Relaxed point defects in Sn2GeO6 (Pbcn)

Each is one defect in a periodic cell, named by the atoms that it adds and removes. Nearby atoms may have rearranged, and its site needn't be the most stable one. Unless it was free, the lattice is the bulk crystal's, which may come from another functional.

O in place of one Sn atom (Ge16O97Sn31, charge -2), loosely relaxed in r2SCAN:
144
Lattice="0 0 -10.171 9.1773 0 -5.0855 0 -16.8334 0" pbc="T T T"
Ge 9.161 -10.321 -13.995
Ge 6.9 -1.902 -13.991
O 9.045 -15.447 -13.264
O 5.604 -11.79 -13.191
O 5.759 -9.104 -13.186
O 5.854 -3.348 -13.129
O 5.728 -0.679 -13.147
O 5.864 -14.667 -13.018
O 5.62 -6.246 -13.026
O 8.162 -10.571 -12.403
O 7.927 -2.177 -12.392
O 8.145 -5.078 -12.262
O 8.245 -15.979 -12.203
O 7.798 -13.369 -12.219
O 7.996 -7.745 -12.249
Sn 4.564 -12.141 -11.466
Ge 6.832 -14.828 -11.412
Sn 6.877 -9.341 -11.447
Ge 4.586 -6.499 -11.444
Ge 9.173 -6.512 -11.439
Sn 6.903 -3.707 -11.427
Sn 4.604 -0.923 -11.442
O 1.239 -16.166 -10.66
O 1.274 -13.452 -10.673
O 5.738 -16.142 -10.642
O 5.776 -13.477 -10.575
O 1.173 -7.75 -10.636
O 5.759 -7.746 -10.642
O 1.046 -5.094 -10.611
O 5.638 -5.074 -10.613
O 1.01 -10.589 -10.487
O 5.603 -10.599 -10.492
O 1.265 -2.205 -10.457
O 5.874 -2.181 -10.461
O 7.903 -14.635 -9.862
O 3.569 -6.245 -9.857
O 8.147 -6.248 -9.858
O 3.302 -14.66 -9.846
O 8.082 -0.678 -9.812
O 3.523 -11.771 -9.742
O 8.123 -11.737 -9.746
O 3.407 -9.095 -9.721
O 7.995 -9.089 -9.712
O 3.35 -3.368 -9.742
O 7.944 -3.354 -9.718
O 3.535 -0.707 -9.707
Sn 2.229 -13.148 -8.952
Sn 9.16 -15.974 -8.899
Sn 4.578 -15.925 -8.901
Sn 6.862 -13.082 -8.908
Ge 4.563 -10.337 -8.914
Ge 9.168 -10.329 -8.899
Sn 2.3 -7.504 -8.904
Sn 6.877 -7.507 -8.906
Sn 0.01 -4.704 -8.895
Sn 4.609 -4.679 -8.895
Ge 2.321 -1.923 -8.899
Ge 6.946 -1.875 -8.892
O 1.009 -11.785 -8.092
O 5.575 -11.758 -8.08
O 1.173 -9.096 -8.1
O 5.744 -9.098 -8.105
O 1.302 -3.428 -8.059
O 5.898 -3.362 -8.087
O 1.289 -0.754 -8.065
O 5.728 -0.669 -8.096
O 5.822 -14.635 -7.946
O 1.023 -6.269 -7.934
O 5.625 -6.249 -7.941
O 1.055 -14.603 -7.722
O 7.891 -13.434 -7.251
O 3.511 -10.598 -7.339
O 8.126 -10.584 -7.328
O 3.42 -2.274 -7.325
O 7.94 -2.12 -7.292
O 3.47 -16.16 -7.156
O 8.026 -16.147 -7.197
O 3.216 -13.516 -7.218
O 3.416 -7.751 -7.165
O 7.994 -7.747 -7.167
O 3.56 -5.099 -7.193
O 8.149 -5.077 -7.183
Sn 0.127 -0.928 -6.493
Ge 6.869 -14.922 -6.369
Sn 0.005 -12.152 -6.357
Sn 4.506 -12.151 -6.382
Sn 9.132 -12.161 -6.351
Sn 2.282 -9.327 -6.354
Sn 6.863 -9.339 -6.363
Ge 4.597 -6.504 -6.358
Ge 9.173 -6.514 -6.355
Sn 6.914 -3.691 -6.364
Sn 4.6 -0.941 -6.364
Ge 2.305 -14.976 -6.291
Sn 2.319 -3.742 -6.339
Sn 9.167 -0.755 -6.138
O 5.674 -16.17 -5.569
O 5.729 -13.46 -5.559
O 5.758 -7.745 -5.551
O 1.148 -16.193 -5.518
O 1.251 -13.472 -5.481
O 1.17 -7.746 -5.544
O 1.043 -5.093 -5.522
O 5.636 -5.071 -5.539
O 1.021 -10.587 -5.397
O 5.575 -10.585 -5.425
O 1.28 -2.205 -5.387
O 5.799 -2.244 -5.374
O 7.871 -14.538 -4.943
O 3.332 -14.655 -4.76
O 8.154 -6.259 -4.774
O 3.566 -6.241 -4.777
O 3.501 -11.746 -4.656
O 8.105 -11.716 -4.651
O 3.41 -9.089 -4.623
O 7.992 -9.08 -4.632
O 3.321 -3.37 -4.618
O 7.896 -3.415 -4.62
O 3.474 -0.695 -4.622
O 7.961 -0.71 -4.571
Sn 6.89 -13.164 -3.881
Sn 4.617 -15.943 -3.824
Sn 2.277 -13.107 -3.785
Ge 4.587 -10.344 -3.83
Sn 2.304 -7.498 -3.814
Sn 6.88 -7.505 -3.816
Sn 0.008 -4.696 -3.81
Sn 4.609 -4.677 -3.815
Ge 2.265 -1.887 -3.792
O 1.018 -11.746 -2.97
O 1.166 -9.086 -3.013
O 1.272 -3.378 -2.988
O 1.093 -0.7 -2.979
O 1.251 -14.665 -2.886
O 1.029 -6.256 -2.85
O 3.546 -10.59 -2.248
O 3.329 -2.185 -2.235
O 3.523 -16.16 -2.104
O 3.335 -13.507 -2.108
O 3.413 -7.745 -2.077
O 3.558 -5.071 -2.1
Ge 2.266 -14.996 -1.294
Sn 2.276 -9.34 -1.28
Sn 2.283 -3.714 -1.268

O in place of one Sn atom (Ge16O97Sn31, charge +1, atomic moments summing to 0.8 μB), loosely relaxed in r2SCAN:
144
Lattice="0 0 -10.171 9.1773 0 -5.0855 0 -16.8334 0" pbc="T T T"
O 8.272 -14.577 -14.733
O 9.165 -15.333 -14.006
Sn 6.911 -13.055 -13.901
Ge 6.888 -1.969 -13.949
O 5.764 -9.095 -13.18
O 5.723 -0.706 -13.159
O 5.618 -11.744 -13.148
O 5.839 -3.361 -13.121
O 5.899 -14.634 -13.032
O 5.618 -6.241 -13.021
O 8.149 -10.606 -12.41
O 7.921 -2.216 -12.387
O 8.005 -7.758 -12.254
O 8.143 -5.089 -12.266
O 7.903 -13.462 -12.183
O 7.916 -16.188 -12.143
Sn 9.17 -0.855 -11.563
Ge 6.853 -14.934 -11.383
Sn 4.59 -12.122 -11.444
Sn 6.884 -9.333 -11.444
Ge 4.59 -6.513 -11.445
Sn 6.898 -3.744 -11.412
Sn 4.589 -0.948 -11.441
O 1.258 -16.184 -10.747
O 1.278 -13.46 -10.708
O 5.655 -16.151 -10.612
O 5.822 -13.487 -10.598
O 1.174 -7.758 -10.634
O 5.763 -7.752 -10.633
O 1.036 -5.088 -10.621
O 5.625 -5.08 -10.604
O 1.033 -10.606 -10.477
O 5.632 -10.602 -10.462
O 1.259 -2.214 -10.501
O 5.868 -2.176 -10.459
O 3.275 -14.638 -9.85
O 3.561 -6.24 -9.868
O 8.147 -6.247 -9.865
O 7.892 -14.653 -9.799
O 3.341 -3.358 -9.765
O 8.156 -11.757 -9.725
O 3.562 -11.743 -9.739
O 3.415 -9.095 -9.707
O 8.004 -9.091 -9.711
O 7.917 -3.35 -9.697
O 3.456 -0.702 -9.724
O 8.074 -0.67 -9.723
Sn 2.269 -13.053 -8.99
Sn 4.516 -15.944 -8.922
Sn 6.89 -13.082 -8.912
Ge 0.001 -10.306 -8.902
Ge 4.586 -10.308 -8.889
Sn 2.3 -7.496 -8.905
Sn 6.881 -7.497 -8.901
Sn 0.001 -4.722 -8.901
Sn 4.591 -4.686 -8.895
Ge 2.29 -1.965 -8.935
Ge 6.907 -1.891 -8.883
O 0.856 -14.582 -8.203
O 1.086 -0.742 -8.21
O 1.035 -11.773 -8.073
O 5.606 -11.796 -8.056
O 1.181 -9.099 -8.095
O 5.762 -9.101 -8.087
O 1.28 -3.402 -8.091
O 5.847 -3.327 -8.055
O 5.699 -0.644 -8.078
O 5.756 -14.624 -7.969
O 1.03 -6.261 -7.931
O 5.622 -6.239 -7.934
O 3.553 -10.632 -7.318
O 8.129 -10.599 -7.33
O 3.319 -2.187 -7.342
O 7.917 -2.123 -7.282
O 3.419 -16.175 -7.162
O 3.217 -13.557 -7.23
O 7.891 -13.515 -7.169
O 3.422 -7.753 -7.173
O 8.001 -7.755 -7.169
O 3.553 -5.069 -7.186
O 8.145 -5.078 -7.191
O 8.056 -16.127 -7.117
Ge 6.786 -14.962 -6.497
Sn 4.589 -12.191 -6.358
Sn 9.152 -12.127 -6.373
Sn 2.305 -9.332 -6.365
Sn 6.874 -9.332 -6.351
Ge 0 -6.522 -6.355
Ge 4.59 -6.506 -6.36
Sn 2.277 -3.725 -6.357
Sn 6.903 -3.726 -6.359
Sn 4.591 -0.965 -6.357
Sn 0.025 -12.128 -6.342
Ge 2.408 -14.964 -6.206
O 5.763 -16.175 -5.551
O 1.126 -16.124 -5.604
O 5.956 -13.552 -5.488
O 1.291 -13.517 -5.548
O 1.179 -7.755 -5.547
O 5.758 -7.752 -5.545
O 1.034 -5.077 -5.526
O 5.626 -5.07 -5.532
O 1.05 -10.6 -5.387
O 5.625 -10.63 -5.398
O 5.861 -2.188 -5.373
O 1.264 -2.122 -5.435
O 8.149 -6.262 -4.785
O 3.557 -6.239 -4.785
O 3.43 -14.622 -4.739
O 3.572 -11.796 -4.66
O 3.333 -3.325 -4.661
O 8.145 -11.768 -4.642
O 3.417 -9.102 -4.629
O 7.999 -9.098 -4.623
O 7.899 -3.403 -4.625
O 3.482 -0.642 -4.637
O 8.089 -0.745 -4.511
Sn 0 -15.948 -3.817
Sn 4.669 -15.947 -3.791
Sn 2.288 -13.08 -3.801
Ge 0.001 -10.3 -3.816
Ge 4.594 -10.309 -3.826
Sn 2.299 -7.497 -3.817
Sn 6.879 -7.497 -3.812
Sn 0.001 -4.701 -3.815
Sn 4.588 -4.687 -3.823
Ge 2.274 -1.89 -3.833
O 1.022 -11.756 -2.99
O 1.176 -9.091 -3.007
O 1.265 -3.351 -3.019
O 1.107 -0.669 -2.996
O 1.287 -14.654 -2.918
O 1.033 -6.247 -2.851
O 3.547 -10.603 -2.254
O 3.312 -2.175 -2.256
O 3.524 -16.152 -2.102
O 3.357 -13.487 -2.116
O 3.417 -7.752 -2.085
O 3.555 -5.079 -2.113
Ge 2.325 -14.935 -1.334
Sn 2.296 -9.332 -1.273
Ge 0.002 -6.521 -1.275
Sn 2.282 -3.744 -1.303
Sn 0.011 -0.856 -1.158

O in place of one Sn atom (Ge16O97Sn31, charge -1, atomic moments summing to 0.9 μB), loosely relaxed in r2SCAN:
144
Lattice="0 0 -10.171 9.1773 0 -5.0855 0 -16.8334 0" pbc="T T T"
Ge 9.16 -10.317 -13.994
Ge 6.898 -1.9 -13.991
O 9.109 -15.547 -13.316
O 5.602 -11.78 -13.181
O 5.758 -9.102 -13.187
O 5.856 -3.342 -13.135
O 5.729 -0.672 -13.148
O 5.873 -14.665 -13.026
O 5.62 -6.243 -13.023
O 8.155 -10.582 -12.405
O 7.919 -2.171 -12.388
O 8.258 -15.997 -12.256
O 7.998 -7.746 -12.251
O 8.145 -5.074 -12.263
O 7.827 -13.399 -12.233
Sn 4.558 -12.131 -11.463
Ge 6.82 -14.813 -11.412
Sn 6.875 -9.335 -11.448
Ge 4.586 -6.501 -11.445
Ge 9.173 -6.512 -11.439
Sn 6.897 -3.714 -11.428
Sn 4.604 -0.926 -11.443
O 1.272 -13.457 -10.674
O 1.214 -16.149 -10.643
O 5.74 -16.135 -10.649
O 5.787 -13.462 -10.578
O 1.171 -7.748 -10.633
O 5.759 -7.745 -10.64
O 1.042 -5.087 -10.609
O 5.635 -5.072 -10.612
O 1.016 -10.592 -10.483
O 5.604 -10.598 -10.489
O 1.27 -2.196 -10.461
O 5.87 -2.178 -10.46
O 7.902 -14.643 -9.868
O 3.567 -6.241 -9.86
O 8.146 -6.245 -9.86
O 3.302 -14.655 -9.845
O 8.076 -0.671 -9.806
O 3.525 -11.762 -9.743
O 8.126 -11.75 -9.736
O 3.407 -9.093 -9.718
O 7.994 -9.092 -9.713
O 3.347 -3.363 -9.74
O 7.939 -3.348 -9.718
O 3.522 -0.695 -9.713
Sn 2.24 -13.124 -8.964
Sn 9.162 -15.973 -8.897
Sn 4.577 -15.923 -8.903
Sn 6.867 -13.088 -8.895
Ge 4.567 -10.328 -8.909
Ge 9.168 -10.322 -8.9
Sn 2.299 -7.499 -8.903
Sn 6.879 -7.505 -8.904
Sn 0.008 -4.7 -8.895
Sn 4.609 -4.682 -8.896
Ge 2.322 -1.927 -8.908
Ge 6.934 -1.881 -8.891
O 1.001 -11.799 -8.091
O 5.573 -11.77 -8.078
O 1.173 -9.101 -8.099
O 5.747 -9.101 -8.101
O 1.291 -3.405 -8.056
O 5.885 -3.351 -8.079
O 1.274 -0.743 -8.059
O 5.723 -0.663 -8.096
O 5.823 -14.639 -7.941
O 1.025 -6.261 -7.933
O 5.625 -6.248 -7.939
O 1.031 -14.653 -7.778
O 3.513 -10.608 -7.338
O 8.126 -10.59 -7.329
O 3.391 -2.245 -7.325
O 7.935 -2.118 -7.292
O 3.467 -16.156 -7.155
O 8.033 -16.145 -7.184
O 3.201 -13.528 -7.221
O 7.891 -13.451 -7.218
O 3.416 -7.751 -7.166
O 7.994 -7.748 -7.166
O 3.562 -5.092 -7.194
O 8.148 -5.073 -7.184
Sn 0.111 -0.95 -6.461
Ge 6.867 -14.935 -6.363
Sn 4.513 -12.161 -6.381
Sn 0.001 -12.146 -6.352
Sn 9.146 -12.148 -6.357
Sn 2.283 -9.326 -6.357
Sn 6.863 -9.338 -6.36
Ge 4.596 -6.506 -6.358
Ge 9.172 -6.514 -6.355
Sn 6.909 -3.697 -6.362
Sn 4.598 -0.94 -6.361
Ge 2.305 -14.98 -6.284
Sn 2.318 -3.747 -6.34
Sn 9.168 -0.776 -6.158
O 5.687 -16.171 -5.559
O 1.139 -16.194 -5.526
O 1.247 -13.492 -5.499
O 5.758 -13.476 -5.549
O 1.169 -7.748 -5.545
O 5.757 -7.747 -5.549
O 1.041 -5.089 -5.521
O 5.634 -5.069 -5.537
O 1.023 -10.594 -5.395
O 5.58 -10.598 -5.422
O 1.28 -2.206 -5.384
O 5.811 -2.227 -5.377
O 7.893 -14.533 -4.908
O 3.337 -14.654 -4.762
O 8.151 -6.253 -4.775
O 3.564 -6.238 -4.779
O 3.511 -11.76 -4.658
O 8.109 -11.724 -4.657
O 3.407 -9.091 -4.627
O 7.991 -9.084 -4.63
O 3.326 -3.361 -4.623
O 7.905 -3.394 -4.625
O 3.471 -0.687 -4.622
O 7.987 -0.698 -4.556
Sn 6.88 -13.127 -3.859
Sn 4.611 -15.945 -3.816
Sn 2.276 -13.109 -3.793
Ge 4.583 -10.333 -3.833
Sn 2.3 -7.495 -3.815
Sn 6.879 -7.5 -3.816
Sn 0.007 -4.695 -3.811
Sn 4.607 -4.678 -3.815
Ge 2.272 -1.893 -3.789
O 1.018 -11.753 -2.98
O 1.166 -9.088 -3.012
O 1.271 -3.372 -2.988
O 1.094 -0.697 -2.977
O 1.252 -14.666 -2.885
O 1.028 -6.251 -2.848
O 3.54 -10.591 -2.253
O 3.329 -2.184 -2.233
O 3.515 -16.16 -2.096
O 3.336 -13.508 -2.11
O 3.413 -7.744 -2.08
O 3.56 -5.069 -2.101
Ge 2.271 -14.985 -1.292
Sn 2.279 -9.332 -1.278
Sn 2.285 -3.721 -1.27

O in place of one Sn atom (Ge16O97Sn31, charge -3, atomic moments summing to 0.9 μB), loosely relaxed in r2SCAN:
144
Lattice="0 0 -10.171 9.1773 0 -5.0855 0 -16.8334 0" pbc="T T T"
Sn 6.885 -7.509 -13.981
O 8.452 -15.738 -13.296
O 5.622 -11.792 -13.171
O 5.765 -9.098 -13.172
O 5.692 -0.695 -13.17
O 5.845 -3.356 -13.123
O 5.854 -14.668 -13.02
O 5.621 -6.247 -13.026
O 8.163 -10.57 -12.401
O 7.931 -2.189 -12.406
O 8.143 -5.081 -12.257
O 7.809 -13.413 -12.198
O 8 -7.744 -12.241
O 7.933 -16.187 -12.088
Sn 4.543 -12.143 -11.458
Ge 6.778 -14.85 -11.379
Sn 6.886 -9.349 -11.436
Ge 4.591 -6.498 -11.441
Sn 6.905 -3.7 -11.425
Sn 4.594 -0.911 -11.443
O 1.252 -16.164 -10.674
O 1.358 -13.409 -10.696
O 5.683 -16.147 -10.603
O 5.771 -13.465 -10.573
O 1.18 -7.741 -10.633
O 5.765 -7.741 -10.641
O 1.045 -5.09 -10.609
O 5.64 -5.071 -10.612
O 1.007 -10.575 -10.492
O 5.601 -10.594 -10.491
O 1.256 -2.209 -10.459
O 5.874 -2.174 -10.464
O 3.357 -14.646 -9.891
O 7.886 -14.64 -9.857
O 3.572 -6.244 -9.853
O 8.152 -6.249 -9.854
O 8.129 -11.729 -9.764
O 8.089 -0.692 -9.781
O 3.53 -11.775 -9.718
O 3.411 -9.09 -9.716
O 8.004 -9.087 -9.704
O 3.344 -3.372 -9.741
O 7.939 -3.361 -9.714
O 3.525 -0.718 -9.703
Sn 9.168 -15.959 -8.911
Sn 4.554 -15.916 -8.879
Sn 2.24 -13.2 -8.892
Sn 6.864 -13.07 -8.921
Ge 0.001 -10.322 -8.906
Ge 4.566 -10.344 -8.907
Sn 2.305 -7.503 -8.896
Sn 6.881 -7.508 -8.903
Sn 0.006 -4.702 -8.891
Sn 4.607 -4.675 -8.894
Ge 2.312 -1.912 -8.897
Ge 6.945 -1.867 -8.886
O 1.034 -11.74 -8.089
O 5.623 -11.721 -8.07
O 1.178 -9.079 -8.091
O 5.753 -9.085 -8.101
O 1.302 -3.431 -8.062
O 5.896 -3.363 -8.088
O 1.253 -0.754 -8.087
O 5.727 -0.674 -8.09
O 5.844 -14.637 -7.948
O 1.026 -6.264 -7.932
O 5.63 -6.244 -7.941
O 1.251 -14.572 -7.826
O 7.908 -13.421 -7.286
O 3.552 -10.569 -7.318
O 8.145 -10.586 -7.319
O 3.411 -2.265 -7.324
O 7.941 -2.128 -7.291
O 8.036 -16.145 -7.205
O 3.371 -13.461 -7.198
O 3.42 -7.74 -7.158
O 8.004 -7.74 -7.166
O 3.564 -5.093 -7.188
O 8.152 -5.076 -7.181
O 3.487 -16.173 -7.149
Sn 0.122 -0.909 -6.495
Ge 2.272 -14.918 -6.389
Ge 6.891 -14.903 -6.377
Sn 0.013 -12.162 -6.381
Sn 4.573 -12.13 -6.357
Sn 6.884 -9.337 -6.365
Ge 0 -6.512 -6.35
Ge 4.603 -6.503 -6.356
Sn 6.911 -3.687 -6.366
Sn 4.605 -0.93 -6.36
Sn 9.146 -12.191 -6.333
Sn 2.293 -9.331 -6.348
Sn 2.317 -3.732 -6.342
Sn 9.176 -0.745 -6.152
O 1.104 -16.155 -5.562
O 5.698 -16.154 -5.559
O 5.769 -7.741 -5.55
O 5.774 -13.461 -5.527
O 1.254 -13.443 -5.486
O 1.178 -7.741 -5.541
O 1.045 -5.088 -5.522
O 5.638 -5.073 -5.537
O 1.027 -10.582 -5.398
O 5.606 -10.569 -5.405
O 5.773 -2.265 -5.375
O 1.274 -2.201 -5.39
O 7.971 -14.455 -5.019
O 3.301 -14.662 -4.796
O 8.157 -6.26 -4.769
O 3.569 -6.241 -4.773
O 3.526 -11.732 -4.644
O 8.118 -11.711 -4.639
O 3.423 -9.084 -4.615
O 8.003 -9.072 -4.627
O 3.311 -3.377 -4.613
O 7.879 -3.431 -4.615
O 3.463 -0.694 -4.632
O 7.913 -0.746 -4.635
Sn 6.938 -13.194 -3.856
Sn 4.591 -15.921 -3.842
Sn 2.287 -13.11 -3.804
Ge 4.604 -10.351 -3.815
Ge 0.002 -10.345 -3.812
Sn 2.308 -7.503 -3.809
Sn 0.01 -4.695 -3.81
Sn 4.606 -4.679 -3.816
Ge 2.265 -1.883 -3.797
Ge 6.877 -1.912 -3.819
O 1.028 -11.748 -2.968
O 1.173 -9.085 -3.011
O 1.268 -3.376 -2.988
O 1.098 -0.696 -2.99
O 1.254 -14.656 -2.888
O 1.035 -6.252 -2.849
O 3.551 -10.582 -2.239
O 3.323 -2.185 -2.234
O 3.513 -16.162 -2.119
O 3.368 -13.519 -2.15
O 3.416 -7.741 -2.07
O 3.559 -5.07 -2.097
Ge 2.276 -14.976 -1.289
Sn 2.277 -9.341 -1.273
Ge 0.001 -6.51 -1.266
Sn 2.283 -3.709 -1.268

O in place of one Sn atom (Ge16O97Sn31, charge +3, atomic moments summing to 0.9 μB), loosely relaxed in r2SCAN:
144
Lattice="0 0 -10.171 9.1773 0 -5.0855 0 -16.8334 0" pbc="T T T"
O 9.172 -15.313 -14.074
Ge 6.907 -1.97 -13.957
Sn 6.91 -13.05 -13.905
O 5.762 -9.088 -13.186
O 5.624 -11.733 -13.146
O 5.839 -3.343 -13.125
O 5.815 -0.642 -13.117
O 5.884 -14.627 -13.024
O 5.619 -6.239 -13.017
O 8.144 -10.612 -12.414
O 7.924 -2.222 -12.381
O 8.139 -5.091 -12.268
O 7.891 -16.172 -12.153
O 7.884 -13.481 -12.176
O 8.007 -7.759 -12.248
Ge 6.775 -14.878 -11.357
Sn 4.587 -12.089 -11.446
Sn 6.888 -9.341 -11.444
Ge 4.59 -6.498 -11.443
Sn 6.888 -3.749 -11.416
Sn 4.595 -0.939 -11.438
O 1.337 -16.214 -10.728
O 1.289 -13.483 -10.721
O 5.644 -16.141 -10.598
O 5.798 -13.458 -10.572
O 1.172 -7.759 -10.638
O 5.762 -7.751 -10.641
O 1.041 -5.089 -10.614
O 5.625 -5.082 -10.6
O 1.036 -10.614 -10.475
O 5.629 -10.589 -10.454
O 1.264 -2.212 -10.502
O 5.86 -2.175 -10.462
O 3.293 -14.624 -9.861
O 3.561 -6.24 -9.868
O 8.149 -6.247 -9.864
O 7.872 -14.665 -9.811
O 3.342 -3.346 -9.756
O 8.15 -11.761 -9.726
O 3.552 -11.731 -9.744
O 3.415 -9.089 -9.702
O 8.005 -9.088 -9.707
O 7.912 -3.351 -9.704
O 3.405 -0.666 -9.745
O 8.077 -0.682 -9.72
Sn 2.267 -13.048 -8.992
Sn 9.173 -15.953 -8.902
Sn 4.511 -15.936 -8.902
Sn 6.894 -13.078 -8.889
Ge 0.001 -10.321 -8.903
Ge 4.584 -10.314 -8.88
Ge 9.176 -10.311 -8.905
Sn 2.301 -7.486 -8.901
Sn 6.881 -7.489 -8.898
Sn 0.003 -4.719 -8.898
Sn 4.59 -4.684 -8.895
Ge 2.28 -1.966 -8.925
Ge 6.892 -1.901 -8.893
O 0.848 -14.578 -8.228
O 1.056 -0.739 -8.207
O 1.029 -11.775 -8.071
O 5.603 -11.794 -8.051
O 1.178 -9.099 -8.101
O 5.761 -9.097 -8.089
O 1.278 -3.395 -8.078
O 5.838 -3.326 -8.053
O 5.689 -0.649 -8.084
O 5.774 -14.634 -7.953
O 1.027 -6.261 -7.928
O 5.619 -6.242 -7.933
O 3.55 -10.638 -7.317
O 8.133 -10.605 -7.332
O 3.309 -2.183 -7.338
O 7.9 -2.148 -7.297
O 3.402 -16.189 -7.159
O 3.212 -13.566 -7.24
O 7.904 -13.525 -7.166
O 3.421 -7.759 -7.166
O 8.003 -7.759 -7.159
O 3.552 -5.079 -7.191
O 8.144 -5.079 -7.192
O 8.114 -16.124 -7.077
Ge 6.806 -14.963 -6.475
Sn 4.586 -12.208 -6.36
Sn 9.159 -12.136 -6.375
Sn 6.874 -9.351 -6.352
Sn 2.302 -9.347 -6.365
Ge 0.001 -6.509 -6.35
Ge 4.588 -6.502 -6.36
Sn 6.89 -3.742 -6.36
Sn 4.593 -0.971 -6.355
Sn 0.014 -0.93 -6.442
Sn 0.014 -12.138 -6.344
Sn 2.292 -3.742 -6.35
Sn 9.16 -0.925 -6.264
Ge 2.386 -14.968 -6.227
O 1.052 -16.116 -5.655
O 5.771 -16.183 -5.553
O 1.275 -13.53 -5.56
O 1.177 -7.758 -5.555
O 5.758 -7.759 -5.551
O 5.951 -13.556 -5.483
O 1.036 -5.079 -5.52
O 5.627 -5.079 -5.524
O 1.044 -10.607 -5.389
O 5.622 -10.637 -5.401
O 5.872 -2.183 -5.369
O 1.285 -2.145 -5.412
O 3.408 -14.636 -4.753
O 8.155 -6.26 -4.784
O 3.562 -6.24 -4.783
O 3.57 -11.795 -4.667
O 3.344 -3.324 -4.657
O 8.249 -14.554 -4.606
O 8.146 -11.766 -4.648
O 3.418 -9.095 -4.627
O 8.001 -9.096 -4.616
O 7.905 -3.398 -4.633
O 3.496 -0.65 -4.623
O 8.122 -0.742 -4.501
Sn 4.671 -15.942 -3.805
Sn 2.28 -13.077 -3.828
Ge 4.594 -10.316 -3.836
Sn 2.296 -7.485 -3.819
Sn 6.88 -7.484 -3.813
Sn 0.002 -4.694 -3.812
Sn 4.592 -4.682 -3.818
Ge 2.291 -1.9 -3.814
O 1.026 -11.758 -2.992
O 1.17 -9.086 -3.011
O 1.272 -3.35 -3.007
O 1.108 -0.674 -2.987
O 1.303 -14.666 -2.916
O 1.031 -6.246 -2.847
O 3.547 -10.589 -2.265
O 3.33 -2.173 -2.249
O 3.529 -16.147 -2.107
O 3.378 -13.461 -2.146
O 3.417 -7.752 -2.076
O 3.556 -5.08 -2.113
Ge 2.392 -14.879 -1.361
Sn 2.29 -9.342 -1.273
Ge 0.001 -6.506 -1.275
Sn 2.293 -3.746 -1.294
